Relaxed surfaces of HfTi3Si4 (Pm)

Miller indices refer to the conventional cell with roughly a = 6.6 Å, b = 3.7 Å, c = 5.0 Å, beta = 90.1°. A slab's termination, or an adsorbate's site, needn't be the most stable one. Unless it was free, the lattice is the bulk crystal's, which may come from another functional.

A (210) slab (4 Hf, 16 Si and 12 Ti atoms), relaxed in RPBE with the first 16 atoms held:
32
Lattice="5.1141 0 0 -0.0551 9.9818 0 0 0 23.3293" pbc="T T F"
Si 3.269 0.211 6.151
Si 4.295 5.216 6.202
Ti 3.131 2.798 6.604
Ti 4.436 7.766 6.558
Si 1.826 8.33 6.783
Si 0.639 3.44 6.865
Hf 0.634 0.752 6.977
Ti 1.85 5.749 6.991
Si 3.229 7.421 8.733
Si 4.32 2.467 8.773
Ti 3.183 0.09 8.905
Ti 4.417 5.078 8.901
Ti 1.869 3.038 9.405
Hf 0.594 8.034 9.41
Si 1.791 5.624 9.504
Si 0.712 0.731 9.613
Si 3.246 4.697 11.186
Si 4.246 9.727 11.229
Ti 4.434 2.348 11.417
Ti 3.12 7.349 11.42
Ti 1.866 0.315 11.915
Hf 0.602 5.312 11.914
Si 1.848 2.901 11.992
Si 0.596 7.993 12.083
Ti 3.152 4.64 13.762
Ti 4.357 9.618 13.78
Si 3.187 1.966 13.909
Si 4.342 7 13.957
Ti 1.865 7.602 14.209
Hf 0.579 2.634 14.28
Si 1.757 0.148 14.616
Si 0.727 5.255 14.707

A (210) slab (4 Hf, 16 Si and 12 Ti atoms), relaxed in RPBE with the first 16 atoms held:
32
Lattice="5.1141 0 0 -0.0551 9.9818 0 0 0 23.3293" pbc="T T F"
Si 0.718 5.225 6.131
Si 1.761 0.121 6.221
Hf 0.567 2.602 6.546
Ti 1.876 7.569 6.602
Si 3.176 1.943 6.939
Si 4.348 6.976 6.881
Ti 4.361 9.594 7.04
Ti 3.142 4.615 7.059
Si 0.657 7.969 8.733
Si 1.791 2.88 8.842
Ti 1.869 0.294 8.941
Hf 0.594 5.289 8.936
Ti 4.417 2.334 9.445
Ti 3.128 7.328 9.441
Si 3.229 4.677 9.613
Si 4.265 9.705 9.573
Si 0.727 0.71 11.2
Si 1.777 5.601 11.303
Ti 1.878 3.026 11.47
Hf 0.576 8.017 11.459
Ti 3.178 0.071 11.915
Ti 4.415 5.053 11.937
Si 4.384 2.446 12.037
Si 3.167 7.4 12.094
Hf 0.637 0.722 13.845
Ti 1.84 5.72 13.831
Si 0.642 3.41 13.98
Si 1.812 8.298 14.069
Ti 3.139 2.762 14.203
Ti 4.42 7.731 14.263
Si 4.287 5.183 14.627
Si 3.268 0.18 14.669

A (210) slab with H added as an adsorbate (1 H, 8 Hf, 32 Si and 24 Ti atoms), relaxed in RPBE with the first 32 atoms held:
65
Lattice="-10.2282 0 0 -5.0591 -9.9818 0 0 0 23.3293" pbc="T T F"
Si -9.455 -4.757 6.131
Si -4.341 -4.757 6.131
Si -13.526 -9.861 6.221
Si -8.412 -9.861 6.221
Hf -9.606 -7.38 6.546
Hf -4.492 -7.38 6.546
Ti -8.297 -2.413 6.602
Ti -3.183 -2.413 6.602
Si -12.111 -8.039 6.939
Si -6.997 -8.039 6.939
Si -10.939 -3.006 6.881
Si -5.825 -3.006 6.881
Ti -5.812 -0.388 7.04
Ti -0.698 -0.388 7.04
Ti -12.145 -5.367 7.059
Ti -7.031 -5.367 7.059
Si -9.516 -2.013 8.733
Si -4.402 -2.013 8.733
Si -13.496 -7.102 8.842
Si -8.382 -7.102 8.842
Ti -13.419 -9.688 8.941
Ti -8.305 -9.688 8.941
Hf -9.579 -4.692 8.936
Hf -4.465 -4.692 8.936
Ti -10.871 -7.648 9.445
Ti -5.756 -7.648 9.445
Ti -7.045 -2.654 9.441
Ti -1.931 -2.654 9.441
Si -12.058 -5.305 9.613
Si -6.944 -5.305 9.613
Si -5.909 -0.277 9.573
Si -0.794 -0.277 9.573
Si -14.562 -9.265 11.202
Si -9.449 -9.271 11.2
Si -8.393 -4.375 11.299
Si -3.283 -4.378 11.302
Ti -8.302 -6.955 11.47
Ti -13.411 -6.949 11.473
Hf -9.594 -1.96 11.46
Hf -4.486 -1.968 11.46
Ti -12.108 -9.906 11.912
Ti -6.992 -9.911 11.914
Ti -10.864 -4.928 11.931
Ti -5.758 -4.924 11.934
Si -10.905 -7.532 12.037
Si -5.793 -7.53 12.04
Si -7.007 -2.577 12.1
Si -1.889 -2.581 12.082
Hf -14.647 -9.258 13.849
Hf -9.539 -9.258 13.844
Ti -8.365 -4.24 13.826
Ti -3.232 -4.238 13.836
Si -9.534 -6.572 13.984
Si -4.407 -6.579 13.987
Si -3.228 -1.658 14.022
Si -8.364 -1.681 14.073
Ti -7.045 -7.259 14.208
Ti -12.143 -7.231 14.206
Ti -10.869 -2.258 14.26
Ti -5.741 -2.295 14.273
Si -6 -4.873 14.58
Si -11.018 -4.803 14.622
Si -12.012 -9.815 14.668
Si -6.895 -9.81 14.674
H -4.711 -3.735 15.091

A (210) slab with H added as an adsorbate (1 H, 8 Hf, 32 Si and 24 Ti atoms), relaxed in RPBE with the first 32 atoms held:
65
Lattice="-10.2282 0 0 -5.0591 -9.9818 0 0 0 23.3293" pbc="T T F"
Si -9.455 -4.757 6.131
Si -4.341 -4.757 6.131
Si -13.526 -9.861 6.221
Si -8.412 -9.861 6.221
Hf -9.606 -7.38 6.546
Hf -4.492 -7.38 6.546
Ti -8.297 -2.413 6.602
Ti -3.183 -2.413 6.602
Si -12.111 -8.039 6.939
Si -6.997 -8.039 6.939
Si -10.939 -3.006 6.881
Si -5.825 -3.006 6.881
Ti -5.812 -0.388 7.04
Ti -0.698 -0.388 7.04
Ti -12.145 -5.367 7.059
Ti -7.031 -5.367 7.059
Si -9.516 -2.013 8.733
Si -4.402 -2.013 8.733
Si -13.496 -7.102 8.842
Si -8.382 -7.102 8.842
Ti -13.419 -9.688 8.941
Ti -8.305 -9.688 8.941
Hf -9.579 -4.692 8.936
Hf -4.465 -4.692 8.936
Ti -10.871 -7.648 9.445
Ti -5.756 -7.648 9.445
Ti -7.045 -2.654 9.441
Ti -1.931 -2.654 9.441
Si -12.058 -5.305 9.613
Si -6.944 -5.305 9.613
Si -5.909 -0.277 9.573
Si -0.794 -0.277 9.573
Si -14.566 -9.262 11.213
Si -9.448 -9.264 11.197
Si -8.398 -4.375 11.3
Si -3.278 -4.374 11.302
Ti -13.413 -6.947 11.468
Ti -8.303 -6.948 11.469
Hf -4.471 -1.956 11.452
Hf -9.588 -1.949 11.47
Ti -12.107 -9.912 11.916
Ti -6.999 -9.91 11.915
Ti -10.876 -4.923 11.938
Ti -5.756 -4.931 11.935
Si -10.911 -7.528 12.032
Si -5.801 -7.534 12.036
Si -6.984 -2.582 12.068
Si -1.885 -2.575 12.102
Hf -9.563 -9.251 13.838
Ti -8.329 -4.259 13.825
Ti -3.229 -4.263 13.834
Hf -14.68 -9.277 13.889
Si -9.541 -6.564 13.974
Si -4.424 -6.572 13.971
Si -8.3 -1.707 14.003
Si -3.249 -1.682 14.063
Ti -12.154 -7.206 14.194
Ti -7.043 -7.204 14.199
Ti -10.857 -2.203 14.265
Ti -5.749 -2.244 14.257
Si -11.007 -4.779 14.628
Si -5.885 -4.792 14.625
Si -12.023 -9.801 14.681
Si -6.977 -9.761 14.652
H -9.695 -0.944 15.067

A (210) slab with H added as an adsorbate (1 H, 8 Hf, 32 Si and 24 Ti atoms), relaxed in RPBE with the first 32 atoms held:
65
Lattice="-10.2282 0 0 -5.0591 -9.9818 0 0 0 23.3293" pbc="T T F"
Si -12.019 -9.771 6.151
Si -6.905 -9.771 6.151
Si -10.992 -4.766 6.202
Si -5.878 -4.766 6.202
Ti -12.156 -7.184 6.604
Ti -7.042 -7.184 6.604
Ti -10.852 -2.216 6.558
Ti -5.737 -2.216 6.558
Si -8.347 -1.651 6.783
Si -3.233 -1.651 6.783
Si -9.534 -6.542 6.865
Si -4.42 -6.542 6.865
Hf -14.653 -9.23 6.977
Hf -9.539 -9.23 6.977
Ti -8.323 -4.233 6.991
Ti -3.209 -4.233 6.991
Si -6.944 -2.56 8.733
Si -1.83 -2.56 8.733
Si -10.968 -7.515 8.773
Si -5.853 -7.515 8.773
Ti -12.104 -9.891 8.905
Ti -6.99 -9.891 8.905
Ti -10.871 -4.904 8.901
Ti -5.756 -4.904 8.901
Ti -13.419 -6.943 9.405
Ti -8.305 -6.943 9.405
Hf -9.579 -1.948 9.41
Hf -4.465 -1.948 9.41
Si -8.382 -4.358 9.504
Si -3.268 -4.358 9.504
Si -14.575 -9.25 9.613
Si -9.461 -9.25 9.613
Si -12.04 -5.29 11.185
Si -6.929 -5.287 11.187
Si -5.92 -0.265 11.242
Si -0.811 -0.26 11.226
Ti -10.865 -7.654 11.435
Ti -5.754 -7.64 11.408
Ti -7.053 -2.639 11.42
Ti -1.932 -2.64 11.419
Ti -13.424 -9.667 11.918
Ti -8.302 -9.665 11.911
Hf -9.569 -4.673 11.915
Hf -4.459 -4.662 11.915
Si -13.467 -7.079 11.97
Si -8.332 -7.083 11.995
Si -9.573 -1.994 12.082
Si -4.45 -1.987 12.083
Si -12.16 -7.987 13.849
Ti -12.138 -5.35 13.757
Ti -7.016 -5.336 13.764
Ti -0.689 -0.37 13.774
Ti -5.781 -0.347 13.829
Si -6.984 -8.006 13.903
Si -10.939 -2.989 13.958
Si -5.828 -2.979 13.957
Ti -8.309 -2.387 14.205
Ti -3.188 -2.39 14.206
Hf -9.607 -7.389 14.277
Hf -4.482 -7.346 14.28
Si -8.333 -9.858 14.6
Si -13.546 -9.83 14.625
Si -9.442 -4.745 14.708
Si -4.333 -4.728 14.707
H -10.843 -8.809 14.974

A (210) slab with H added as an adsorbate (1 H, 8 Hf, 32 Si and 24 Ti atoms), relaxed in RPBE with the first 32 atoms held:
65
Lattice="-10.2282 0 0 -5.0591 -9.9818 0 0 0 23.3293" pbc="T T F"
Si -12.019 -9.771 6.151
Si -6.905 -9.771 6.151
Si -10.992 -4.766 6.202
Si -5.878 -4.766 6.202
Ti -12.156 -7.184 6.604
Ti -7.042 -7.184 6.604
Ti -10.852 -2.216 6.558
Ti -5.737 -2.216 6.558
Si -8.347 -1.651 6.783
Si -3.233 -1.651 6.783
Si -9.534 -6.542 6.865
Si -4.42 -6.542 6.865
Hf -14.653 -9.23 6.977
Hf -9.539 -9.23 6.977
Ti -8.323 -4.233 6.991
Ti -3.209 -4.233 6.991
Si -6.944 -2.56 8.733
Si -1.83 -2.56 8.733
Si -10.968 -7.515 8.773
Si -5.853 -7.515 8.773
Ti -12.104 -9.891 8.905
Ti -6.99 -9.891 8.905
Ti -10.871 -4.904 8.901
Ti -5.756 -4.904 8.901
Ti -13.419 -6.943 9.405
Ti -8.305 -6.943 9.405
Hf -9.579 -1.948 9.41
Hf -4.465 -1.948 9.41
Si -8.382 -4.358 9.504
Si -3.268 -4.358 9.504
Si -14.575 -9.25 9.613
Si -9.461 -9.25 9.613
Si -12.054 -5.295 11.192
Si -6.926 -5.281 11.189
Si -5.928 -0.251 11.227
Si -0.811 -0.251 11.23
Ti -10.867 -7.631 11.422
Ti -5.749 -7.634 11.398
Ti -7.048 -2.628 11.413
Ti -1.934 -2.633 11.415
Ti -13.423 -9.656 11.909
Ti -8.303 -9.656 11.91
Hf -9.579 -4.664 11.915
Hf -4.463 -4.655 11.913
Si -8.333 -7.072 11.993
Si -13.469 -7.071 12.053
Si -9.573 -1.983 12.082
Si -4.455 -1.978 12.078
Ti -12.134 -5.322 13.768
Ti -7.03 -5.312 13.761
Ti -0.693 -0.355 13.777
Ti -5.812 -0.347 13.775
Si -12.099 -8.005 13.908
Si -6.979 -8.003 13.879
Si -10.943 -2.97 13.962
Si -5.824 -2.962 13.953
Ti -8.301 -2.382 14.203
Ti -3.19 -2.364 14.206
Hf -9.591 -7.339 14.289
Hf -4.479 -7.355 14.513
Si -13.497 -9.854 14.6
Si -8.402 -9.817 14.611
Si -9.453 -4.718 14.707
Si -4.334 -4.689 14.7
H -4.445 -7.501 16.382
